Relaxed structures from a DFT study of an N vacancy near the interface of SiO2 on Si3N4

They can include metastable forms and reference structures, such as a clean host or a free molecule. Learned potentials proposed many of the starting structures, and made any amorphous part.

A periodic cell (H11N80O75Si97, charge -3), relaxed in HSE06:
263
Lattice="11.3 0 0 0 11.3 0 0.0291 0.0511 25.4063" pbc="T T T"
Si 1.048 7.926 0.022
O 6.325 10.124 0.087
Si 6.882 8.602 0.212
O 9.032 5.899 0.346
Si 3.227 9.691 0.314
O 10.514 10.562 0.314
N 1.795 6.473 0.403
N 10.715 7.853 0.435
Si 9.657 2.229 0.7
O 5.031 5.892 0.749
N 4.227 8.344 0.775
O 11.103 2.942 0.905
N 1.698 9.237 0.911
N 3.8 11.112 1.047
Si 1.173 2.025 1.069
Si 6.149 4.768 1.081
Si 5.535 10.898 1.236
N 8.331 3.081 1.287
Si 3.47 3.861 1.407
Si 10.024 6.596 1.44
N 6.291 1.035 1.546
O 2.564 2.545 1.684
N 5.098 3.501 1.702
N 9.279 0.842 1.805
N 6.676 7.925 1.777
Si 10.649 11.106 1.886
N 11.213 5.5 2.014
Si 7.789 1.578 2.056
Si 1.528 6.164 2.063
N 0.681 0.878 2.195
Si 5.09 8.38 2.339
N 2.709 4.998 2.395
N 7.144 5.254 2.407
Si 1.34 9.133 2.639
Si 5.525 2.131 2.686
N 5.26 10.025 2.731
Si 8.057 3.865 2.815
N 11.014 9.75 2.847
Si 3.796 10.962 2.849
N 9.167 7.093 2.907
Si 7.421 6.896 2.953
H 10.295 9.056 3.015
N 1.529 7.515 3.186
N 7.084 2.509 3.384
N 4.349 1.175 3.537
Si 10.993 4.629 3.5
H 3.46 7.266 3.512
N 2.427 10.165 3.5
N 4.455 7.436 3.596
N 0.886 3.428 3.744
Si 0.708 1.706 3.821
N 9.495 3.829 3.756
Si 2.401 4.283 3.921
H 9.741 1.89 4.152
N 10.466 1.247 4.431
N 6.821 7.351 4.529
N 11.184 5.974 4.646
Si 9.694 6.71 4.57
N 3.605 3.467 4.712
N 1.969 1.133 4.832
Si 3.547 1.832 4.948
N 2.434 5.556 4.983
N 8.461 5.557 5.137
Si 1.433 6.887 5.094
Si 5.209 7.177 5.125
Si 1.938 10.722 5.093
H 7.39 2.47 5.255
Si 9.03 4.014 5.486
N 0.361 10.396 5.663
Si 10.289 0.29 5.786
N 9.251 7.809 5.835
Si 7.768 6.863 5.899
N 8.052 2.712 5.992
N 4.939 5.657 5.961
Si 3.468 4.712 6.139
N 3.112 10.197 6.232
N 8.909 10.694 6.301
H 10.913 4.923 6.355
N 4.184 1.552 6.522
N 5.181 8.313 6.495
Si 3.431 8.463 6.466
H 5.557 10.671 6.573
N 10.218 4.247 6.653
Si 9.282 9.094 6.922
Si 4.276 11.206 7.028
N 10.761 0.832 7.304
Si 5.817 5.305 7.398
N 7.04 6.587 7.407
Si 0.387 10.621 7.372
Si 4.383 3.028 7.495
N 2.253 5.11 7.495
Si 7.434 2.511 7.604
Si 1.619 6.69 7.61
N 6.094 3.587 7.698
Si 6.325 8.165 7.813
N 7.714 9.174 7.787
Si 7.935 10.921 7.79
N 10.804 9.26 7.947
N 6.778 0.928 8.021
N 3.009 7.689 8.016
N 1.625 0.183 8.175
N 0.617 3.107 8.328
Si 10.298 3.753 8.251
Si 0.527 1.457 8.44
N 8.946 2.708 8.51
Si 2.02 3.981 8.718
N 4.863 5.618 8.772
N 4.189 11.068 8.766
N 3.374 2.976 8.942
N 0.595 6.942 9.043
N 8.908 11.155 9.185
Si 4.132 7.073 9.252
Si 0.291 8.596 9.312
Si 5.623 0.554 9.415
N 5.471 8.205 9.373
Si 2.597 11.03 9.486
Si 9.395 1.459 9.587
N 10.237 4.815 9.597
H 5.181 5.07 9.559
H 9.31 5.021 9.935
N 1.741 9.55 9.906
N 11.059 1.24 9.989
N 1.66 4.73 10.25
Si 0.251 5.703 10.22
N 6.501 10.598 10.228
N 5.226 1.709 10.488
Si 3.687 2.261 10.51
Si 8.046 11.154 10.646
N 2.349 1.031 10.721
Si 5.819 9.151 10.76
N 3.738 6.55 10.92
N 10.913 8.715 10.896
N 8.426 1.552 10.979
H 8.818 7.063 10.999
Si 0.657 0.883 11.365
Si 2.889 5.036 11.368
Si 1.165 9.247 11.479
Si 9.991 7.555 11.737
N 3.612 3.522 11.782
N 11.159 6.26 11.858
O 6.97 8.718 11.897
N 4.431 9.2 11.871
Si 3.726 7.658 12.235
N 8.681 10.731 12.225
N 0.897 10.694 12.306
Si 9.062 1.147 12.475
N 2.02 8.069 12.457
N 10.758 1.602 12.606
O 2.25 5.496 12.817
O 5.64 4.731 12.914
Si 1.134 6.656 12.939
Si 7.384 9.925 12.943
N 6.06 11.064 13.028
Si 4.528 3.55 13.242
N 9.614 8.188 13.29
Si 4.577 10.255 13.262
H 10.08 9.082 13.401
O 3.234 11.125 13.538
O 8.033 1.619 13.674
O 5.396 2.276 13.694
N 4.674 7.061 13.682
Si 1.67 10.764 13.801
Si 6.491 1.149 13.932
Si 6.023 5.974 13.858
O 7.482 6.742 13.87
Si 0.104 1.907 14.119
O 1.179 3.105 14.195
O 0.787 6.909 14.525
Si 8.416 7.956 14.473
O 0.92 0.605 14.641
O 3.603 3.781 14.637
N 7.545 9.429 14.609
O 1.466 9.477 14.738
N 4.824 9.547 14.86
O 10.264 2.211 15.213
Si 4.508 7.915 15.167
O 6.203 5.183 15.285
Si 2.248 3.316 15.4
Si 1.518 8.038 15.435
O 6.392 0.521 15.455
Si 6.266 10.186 15.573
O 3.041 7.621 15.759
O 9.11 7.768 15.931
O 2.427 1.904 16.252
O 5.594 7.402 16.299
O 1.511 4.37 16.458
Si 6.312 5.986 16.667
Si 10.256 1.999 16.796
O 10.47 5.781 16.831
O 0.86 8.217 16.901
O 8.772 1.533 17.162
Si 9.279 6.802 17.203
O 6.149 9.957 17.204
O 0.097 0.974 17.279
O 7.796 6.13 17.32
Si 1.703 0.906 17.352
Si 0.198 4.669 17.393
O 1.976 10.582 17.487
O 10.577 3.364 17.565
O 5.475 5.113 17.703
Si 1.239 9.251 18.093
O 4.698 2.784 18.375
Si 7.985 1.774 18.535
O 7.288 3.237 18.569
O 9.651 7.519 18.627
Si 5.85 10.755 18.579
O 6.85 0.686 18.69
O 2.281 1.56 18.725
Si 5.817 3.909 18.701
O 11.109 9.692 18.726
O 4.4 0.156 18.753
O 0.589 5.105 18.888
Si 3.842 1.632 19.124
O 2.113 8.416 19.208
Si 9.985 8.84 19.522
O 9.049 1.489 19.707
O 8.574 9.585 19.748
O 6.054 9.827 19.903
O 5.762 4.633 20.136
O 3.844 6.559 20.19
Si 0.748 4.961 20.485
Si 2.515 7.465 20.479
O 3.928 2.095 20.668
O 1.861 3.808 20.696
Si 7.383 9.827 20.836
O 1.322 6.43 20.908
O 10.596 8.72 21.03
Si 4.857 5.61 21.053
Si 8.988 0.968 21.237
O 10.671 4.524 21.271
Si 3.144 3.238 21.5
O 7.679 11.307 21.483
O 10.254 11.329 21.581
O 2.884 8.418 21.738
O 4.023 4.529 21.923
O 5.816 6.527 21.937
O 9 2.38 22.029
O 7.29 8.682 21.972
Si 10.847 9.924 22.126
O 1.128 10.213 22.333
Si 10.072 3.535 22.462
O 2.677 2.476 22.813
Si 6.83 7.379 22.862
O 0.026 2.682 22.982
Si 2.182 9.166 22.984
O 8.102 6.451 23.253
O 10.151 9.444 23.485
Si 1.433 2.951 23.707
O 9.347 4.321 23.668
O 1.463 4.625 23.758
O 1.266 8.127 23.82
O 3.659 6.518 24.014
O 3.208 9.808 24.058
Si 8.351 5.348 24.442
N 6.115 7.763 24.353
Si 2.521 5.507 24.649
H 9.556 1.812 24.725
O 1.529 1.88 24.907
O 6.947 4.734 25.003
Si 4.717 7.137 25.119
Si 9.972 9.245 25.087
O 3.315 4.238 25.248
O 8.443 8.864 25.26

A periodic cell (H11N80O75Si97, charge -4, net moment 1 μB), relaxed in HSE06:
263
Lattice="11.3 0 0 0 11.3 0 0.0291 0.0511 25.4063" pbc="T T T"
O 6.313 10.129 0.075
Si 6.863 8.605 0.211
O 8.997 5.927 0.332
N 1.74 6.425 0.283
Si 3.214 9.718 0.259
O 10.453 10.589 0.296
N 10.702 7.858 0.399
Si 9.626 2.24 0.687
O 5.008 5.898 0.731
N 4.191 8.355 0.746
O 11.086 2.933 0.84
N 1.659 9.315 0.786
Si 1.153 2.02 1.044
N 3.793 11.13 1.009
Si 6.125 4.775 1.072
Si 5.52 10.908 1.222
N 8.308 3.101 1.281
Si 3.441 3.865 1.394
Si 10.009 6.609 1.428
N 6.277 1.045 1.535
O 2.543 2.54 1.653
N 5.074 3.509 1.685
N 9.256 0.866 1.804
N 6.636 7.932 1.772
Si 10.62 11.121 1.871
N 11.169 5.472 1.973
Si 1.494 6.152 1.959
Si 7.767 1.597 2.053
N 0.652 0.893 2.18
Si 5.04 8.387 2.331
N 2.676 5.001 2.37
N 7.116 5.265 2.397
Si 1.321 9.137 2.536
Si 5.501 2.142 2.67
N 5.229 10.037 2.708
Si 8.034 3.882 2.814
N 10.998 9.767 2.811
Si 3.764 10.978 2.817
N 9.137 7.11 2.889
N 1.509 7.533 2.876
Si 7.385 6.908 2.954
H 10.296 9.056 2.969
N 7.055 2.524 3.378
N 4.321 1.194 3.515
Si 10.973 4.637 3.481
H 3.394 7.321 3.518
N 2.401 10.164 3.451
N 4.4 7.465 3.601
N 0.87 3.439 3.731
N 9.474 3.822 3.747
Si 0.698 1.716 3.811
Si 2.362 4.349 3.928
H 9.736 1.913 4.156
N 10.457 1.262 4.432
Si 9.68 6.723 4.547
N 6.77 7.36 4.529
N 11.15 5.96 4.628
N 3.558 3.497 4.712
N 1.957 1.117 4.811
Si 3.514 1.854 4.929
N 2.376 5.603 5.02
N 8.431 5.563 5.107
Si 1.927 10.685 5.063
Si 5.141 7.219 5.153
H 7.395 2.471 5.254
Si 1.339 6.936 5.282
Si 9.023 4.032 5.475
N 0.347 10.419 5.661
Si 10.291 0.302 5.786
N 9.227 7.811 5.822
Si 7.739 6.865 5.879
N 8.06 2.715 5.99
N 4.923 5.676 5.987
Si 3.446 4.737 6.145
N 3.091 10.163 6.234
N 8.918 10.694 6.312
H 10.886 4.96 6.354
N 4.158 1.553 6.503
Si 3.467 8.421 6.547
H 5.548 10.703 6.535
N 5.227 8.341 6.562
N 10.197 4.279 6.659
Si 9.299 9.087 6.917
Si 4.256 11.2 7
N 10.759 0.838 7.314
Si 5.821 5.301 7.404
N 7.061 6.57 7.412
Si 0.397 10.627 7.364
Si 4.376 3.025 7.477
Si 7.44 2.508 7.599
N 2.304 5.112 7.555
N 6.092 3.573 7.686
Si 1.696 6.699 7.68
Si 6.374 8.151 7.849
N 7.759 9.166 7.825
Si 7.96 10.913 7.803
N 10.825 9.258 7.95
N 6.795 0.918 8.027
N 3.075 7.695 8.149
N 1.63 0.194 8.178
Si 10.304 3.768 8.249
N 0.624 3.119 8.327
Si 0.531 1.467 8.436
N 8.952 2.719 8.514
Si 2.04 3.971 8.741
N 4.916 5.595 8.819
N 4.199 11.064 8.752
N 3.387 2.954 8.952
N 0.632 6.949 9.096
N 8.925 11.168 9.203
Si 4.2 7.049 9.316
Si 0.302 8.601 9.322
Si 5.633 0.543 9.408
N 5.547 8.17 9.428
Si 2.607 11.034 9.48
Si 9.408 1.476 9.591
N 10.256 4.818 9.61
H 5.246 5.023 9.583
H 9.327 5.075 9.907
N 1.738 9.571 9.919
N 11.074 1.258 9.997
Si 0.274 5.7 10.239
N 6.517 10.6 10.248
N 1.676 4.714 10.282
N 5.24 1.686 10.502
Si 3.706 2.249 10.516
N 2.367 1.024 10.733
Si 8.058 11.17 10.656
Si 5.858 9.145 10.786
N 10.921 8.719 10.914
N 8.441 1.569 10.992
N 3.785 6.523 10.976
H 8.831 7.059 11.022
Si 0.677 0.883 11.363
Si 2.91 5.024 11.393
Si 1.176 9.249 11.487
N 3.632 3.508 11.802
Si 10.009 7.553 11.751
N 11.171 6.255 11.881
O 7.004 8.724 11.932
N 4.463 9.19 11.898
N 8.702 10.747 12.239
Si 3.747 7.653 12.261
N 0.909 10.696 12.32
Si 9.081 1.16 12.481
N 2.038 8.067 12.466
N 10.777 1.607 12.615
O 2.262 5.486 12.842
O 5.657 4.731 12.942
Si 1.152 6.652 12.948
Si 7.413 9.939 12.962
N 6.081 11.068 13.053
Si 4.544 3.546 13.258
N 9.631 8.188 13.307
Si 4.598 10.254 13.277
H 10.093 9.085 13.411
O 3.254 11.123 13.553
O 8.053 1.629 13.687
O 5.415 2.279 13.722
N 4.686 7.06 13.719
Si 1.687 10.767 13.806
Si 6.514 1.154 13.949
Si 6.033 5.976 13.884
O 7.493 6.744 13.896
Si 0.121 1.907 14.124
O 1.193 3.108 14.209
O 0.808 6.907 14.537
Si 8.432 7.96 14.486
N 7.572 9.439 14.628
O 0.94 0.608 14.653
O 3.619 3.778 14.657
O 1.483 9.481 14.745
N 4.846 9.553 14.88
O 10.282 2.213 15.221
Si 4.523 7.924 15.195
O 6.217 5.187 15.313
Si 2.261 3.315 15.412
Si 1.531 8.042 15.441
O 6.418 0.528 15.475
Si 6.291 10.192 15.582
O 3.053 7.639 15.79
O 9.119 7.767 15.948
O 2.437 1.901 16.262
O 5.607 7.41 16.33
O 1.522 4.367 16.473
Si 6.323 5.994 16.691
Si 10.265 1.996 16.802
O 10.475 5.772 16.836
O 0.849 8.219 16.896
O 8.778 1.537 17.163
Si 9.291 6.799 17.215
O 6.179 9.956 17.213
O 0.101 0.967 17.285
O 7.807 6.131 17.343
Si 1.708 0.898 17.355
Si 0.206 4.665 17.403
O 1.979 10.575 17.491
O 10.588 3.358 17.576
O 5.479 5.127 17.727
Si 1.237 9.244 18.093
O 4.703 2.782 18.35
Si 7.989 1.78 18.535
O 7.29 3.243 18.565
O 9.667 7.513 18.638
Si 5.861 10.757 18.58
O 4.407 0.154 18.732
O 6.852 0.697 18.695
O 2.287 1.552 18.728
Si 5.815 3.906 18.705
O 11.11 9.693 18.727
O 0.588 5.107 18.896
Si 3.853 1.63 19.108
O 2.109 8.392 19.192
Si 9.989 8.84 19.529
O 9.053 1.496 19.706
O 8.573 9.579 19.744
O 6.055 9.833 19.904
O 5.753 4.607 20.148
O 3.833 6.53 20.188
Si 0.752 4.951 20.494
Si 2.513 7.452 20.473
O 3.956 2.098 20.646
O 1.873 3.799 20.676
Si 7.386 9.823 20.838
O 1.321 6.422 20.914
O 10.6 8.723 21.031
Si 4.848 5.592 21.062
Si 8.988 0.971 21.237
O 10.675 4.511 21.274
Si 3.145 3.217 21.49
O 7.681 11.307 21.477
O 10.256 11.334 21.564
O 2.889 8.429 21.703
O 4.021 4.505 21.933
O 5.809 6.527 21.921
O 8.985 2.384 22.025
O 7.285 8.676 21.965
Si 10.853 9.933 22.125
O 1.134 10.23 22.302
Si 10.065 3.529 22.471
O 2.661 2.406 22.765
Si 6.818 7.375 22.861
O 11.31 2.652 22.972
Si 2.187 9.177 22.956
O 8.086 6.44 23.232
O 10.14 9.464 23.473
Si 1.434 2.908 23.675
O 9.341 4.325 23.667
O 1.499 4.578 23.658
O 1.262 8.14 23.77
O 3.674 6.501 23.967
O 3.244 9.819 23.994
N 6.1 7.766 24.343
Si 8.333 5.351 24.439
Si 2.523 5.482 24.575
H 9.486 1.819 24.716
O 1.53 1.853 24.883
O 6.925 4.737 24.987
Si 4.692 7.143 25.102
Si 9.953 9.251 25.079
O 3.299 4.225 25.223
O 8.421 8.86 25.24
Si 1.072 7.979 25.391

A periodic cell (H11N81O75Si97), relaxed in r2SCAN:
264
Lattice="11.3 0 0 0 11.3 0 0.0291 0.0511 25.4063" pbc="T T T"
Si 1.023 8.021 0.009
O 6.315 10.215 0.113
Si 6.83 8.675 0.258
Si 3.184 9.796 0.3
O 10.418 10.634 0.311
O 9.07 5.869 0.366
N 1.804 6.588 0.432
N 10.694 7.928 0.43
Si 9.606 2.295 0.749
O 4.932 6.006 0.799
N 4.171 8.46 0.845
N 1.636 9.376 0.878
N 3.744 11.239 1.026
Si 1.186 2.059 1.132
Si 6.083 4.904 1.06
N 8.243 3.131 1.219
Si 5.477 11.001 1.214
O 11.022 3.13 1.267
Si 3.442 3.946 1.359
Si 9.989 6.7 1.426
N 6.215 1.145 1.538
O 2.598 2.577 1.626
N 5.06 3.622 1.702
N 9.234 0.927 1.844
N 6.604 8.034 1.859
Si 10.588 11.143 1.869
Si 7.717 1.647 2.045
N 11.229 5.652 2.061
Si 1.56 6.288 2.085
N 0.638 0.914 2.212
N 2.645 5.013 2.399
N 7.108 5.352 2.378
Si 5.032 8.528 2.423
Si 1.318 9.296 2.602
Si 5.47 2.253 2.667
Si 7.988 3.952 2.747
Si 10.964 4.131 2.72
N 5.209 10.191 2.741
Si 3.745 11.13 2.833
N 9.145 7.21 2.879
N 10.967 9.822 2.858
Si 7.394 6.977 2.968
H 10.276 9.087 2.978
N 1.588 7.687 3.144
N 7.033 2.612 3.376
N 9.528 3.789 3.518
N 2.404 10.303 3.496
N 4.244 1.394 3.551
N 0.873 3.389 3.66
H 3.424 7.502 3.657
N 4.409 7.685 3.794
Si 0.719 1.662 3.894
Si 2.269 4.379 3.942
H 9.684 1.627 4.006
N 10.471 1.231 4.49
Si 9.772 6.848 4.52
N 6.786 7.279 4.59
N 2.419 5.809 4.808
Si 1.442 7.168 4.926
N 1.971 1.173 4.958
N 3.335 3.607 5.03
N 8.59 5.551 4.965
N 11.268 6.473 4.95
H 5.767 11.033 5.027
Si 3.507 1.955 5.064
H 7.452 2.721 5.11
Si 2.07 10.731 5.179
Si 9.308 4.08 5.253
Si 5.228 7.308 5.265
N 0.456 10.339 5.679
Si 10.296 0.178 5.778
N 8.185 2.89 5.819
N 9.135 7.805 5.807
Si 7.815 6.732 5.86
Si 3.306 5.063 5.999
N 4.873 5.71 6.089
N 3.463 10.256 6.12
H 10.984 5.152 6.211
N 8.897 10.566 6.237
Si 4.967 11.19 6.242
N 2.132 7.896 6.422
N 4.403 1.54 6.473
N 10.427 4.316 6.485
N 5.26 8.345 6.731
Si 9.314 8.982 6.941
N 10.722 0.755 7.297
Si 3.629 8.841 7.255
Si 7.725 2.946 7.403
N 2.333 5.183 7.421
Si 5.808 5.217 7.448
N 7.104 6.381 7.38
Si 0.376 10.533 7.379
N 6.157 11.177 7.528
N 6.143 3.44 7.649
Si 7.793 10.681 7.607
Si 2.006 6.845 7.827
N 7.873 8.974 7.91
Si 4.739 2.341 7.995
Si 6.507 7.968 7.97
N 10.737 9.22 7.966
N 1.631 0.105 8.136
Si 10.466 3.834 8.099
N 0.706 3.049 8.232
Si 0.53 1.388 8.391
N 9.056 2.83 8.41
N 3.35 7.585 8.53
Si 2.068 3.999 8.607
N 3.381 3.003 8.809
N 3.959 10.184 8.797
N 5.006 5.369 8.921
N 8.46 0.142 8.983
N 0.678 6.902 8.963
Si 5.333 11.107 9.073
Si 0.16 8.493 9.322
Si 2.502 10.763 9.442
N 4.999 1.426 9.479
Si 9.335 1.505 9.507
N 10.328 4.863 9.466
H 5.402 4.768 9.633
Si 4.445 6.841 9.564
N 5.826 7.892 9.586
N 10.997 1.154 9.916
N 1.52 9.447 9.889
H 9.517 4.661 10.032
N 1.783 4.722 10.157
Si 0.343 5.679 10.187
Si 3.585 2.11 10.32
N 6.35 10.496 10.295
N 2.352 0.882 10.62
Si 7.825 11.289 10.582
N 8.387 1.657 10.928
N 10.799 8.512 10.913
Si 5.926 8.967 10.909
N 3.961 6.324 11.133
H 8.741 6.785 11.178
Si 0.598 0.75 11.326
Si 2.989 4.873 11.356
Si 1.078 9.068 11.484
N 3.75 3.31 11.645
N 11.193 6.093 11.847
Si 9.94 7.34 11.816
O 7.109 8.64 11.994
N 4.512 9.014 11.96
N 8.636 10.768 12.065
N 0.892 10.564 12.261
Si 9.059 1.143 12.408
Si 3.766 7.51 12.361
N 2.022 7.876 12.376
N 10.77 1.522 12.549
O 2.26 5.258 12.778
Si 1.178 6.461 12.939
O 5.611 4.65 12.971
Si 7.482 9.903 12.972
N 6.094 10.986 13.03
Si 4.543 3.423 13.229
Si 4.629 10.137 13.31
N 9.627 8.008 13.366
O 3.255 10.996 13.484
O 8.055 1.561 13.642
O 5.425 2.151 13.607
H 10.278 8.754 13.595
N 4.617 6.944 13.832
Si 1.685 10.651 13.764
Si 6.529 1.064 13.952
Si 5.98 5.87 13.972
O 7.414 6.692 13.968
Si 0.106 1.806 14.092
O 1.174 3.01 14.158
O 0.891 6.756 14.528
Si 8.398 7.883 14.548
O 0.927 0.495 14.585
O 3.596 3.636 14.578
O 1.485 9.328 14.648
N 7.625 9.428 14.637
N 4.881 9.476 14.908
O 10.252 2.1 15.166
Si 4.523 7.861 15.291
Si 2.233 3.224 15.38
O 6.174 5.074 15.387
O 6.421 0.478 15.475
Si 1.532 7.939 15.46
Si 6.315 10.14 15.628
O 3.052 7.615 15.9
O 9.071 7.736 16.013
O 2.403 1.822 16.235
O 1.529 4.321 16.406
O 5.649 7.351 16.374
Si 10.231 1.949 16.766
O 10.502 5.762 16.827
Si 6.329 5.913 16.758
O 0.788 8.184 16.871
O 8.726 1.549 17.13
O 6.153 9.93 17.246
O 0.061 0.908 17.253
Si 9.293 6.741 17.262
Si 1.67 0.852 17.362
Si 0.222 4.625 17.362
O 7.828 6.024 17.376
O 10.591 3.325 17.501
O 1.957 10.53 17.463
O 5.447 5.116 17.816
Si 1.201 9.209 18.074
Si 7.959 1.773 18.522
O 4.649 2.782 18.474
O 7.257 3.232 18.61
Si 5.817 10.754 18.608
O 6.823 0.684 18.692
O 2.226 1.534 18.732
O 9.667 7.457 18.689
O 11.08 9.664 18.72
O 4.361 0.148 18.784
Si 5.786 3.892 18.797
O 0.636 5.048 18.857
Si 3.778 1.613 19.181
O 2.091 8.374 19.175
Si 9.971 8.815 19.544
O 9.055 1.477 19.669
O 8.551 9.551 19.769
O 6.019 9.825 19.928
O 5.748 4.601 20.245
O 3.827 6.548 20.235
Si 0.704 4.97 20.465
Si 2.488 7.457 20.47
O 3.813 2.055 20.744
O 1.775 3.799 20.787
Si 7.356 9.838 20.843
O 1.281 6.435 20.899
Si 4.825 5.602 21.121
O 10.6 8.747 21.055
Si 8.955 0.993 21.207
O 10.572 4.591 21.204
O 7.656 11.327 21.468
O 10.232 0.083 21.596
Si 3.078 3.237 21.566
O 2.841 8.447 21.717
O 8.915 2.42 21.986
O 3.956 4.535 21.99
O 5.773 6.525 22.03
O 7.235 8.73 22.017
Si 10.821 9.972 22.124
Si 9.964 3.602 22.38
O 1.098 10.277 22.369
O 2.6 2.542 22.933
O 11.238 2.78 22.915
Si 6.777 7.439 22.902
Si 2.162 9.209 22.96
O 8.093 6.576 23.317
O 10.092 9.494 23.484
O 9.255 4.355 23.636
Si 1.299 3.084 23.687
O 1.346 4.751 23.796
O 1.242 8.171 23.812
O 3.613 6.63 24.018
O 3.2 9.841 24.05
Si 8.324 5.417 24.436
N 6.062 7.842 24.407
Si 2.467 5.617 24.629
H 9.875 1.94 24.783
O 1.196 2.07 24.958
O 6.887 4.869 25.007
Si 4.643 7.256 25.149
Si 9.913 9.295 25.07
O 3.262 4.334 25.216
O 8.406 8.875 25.344
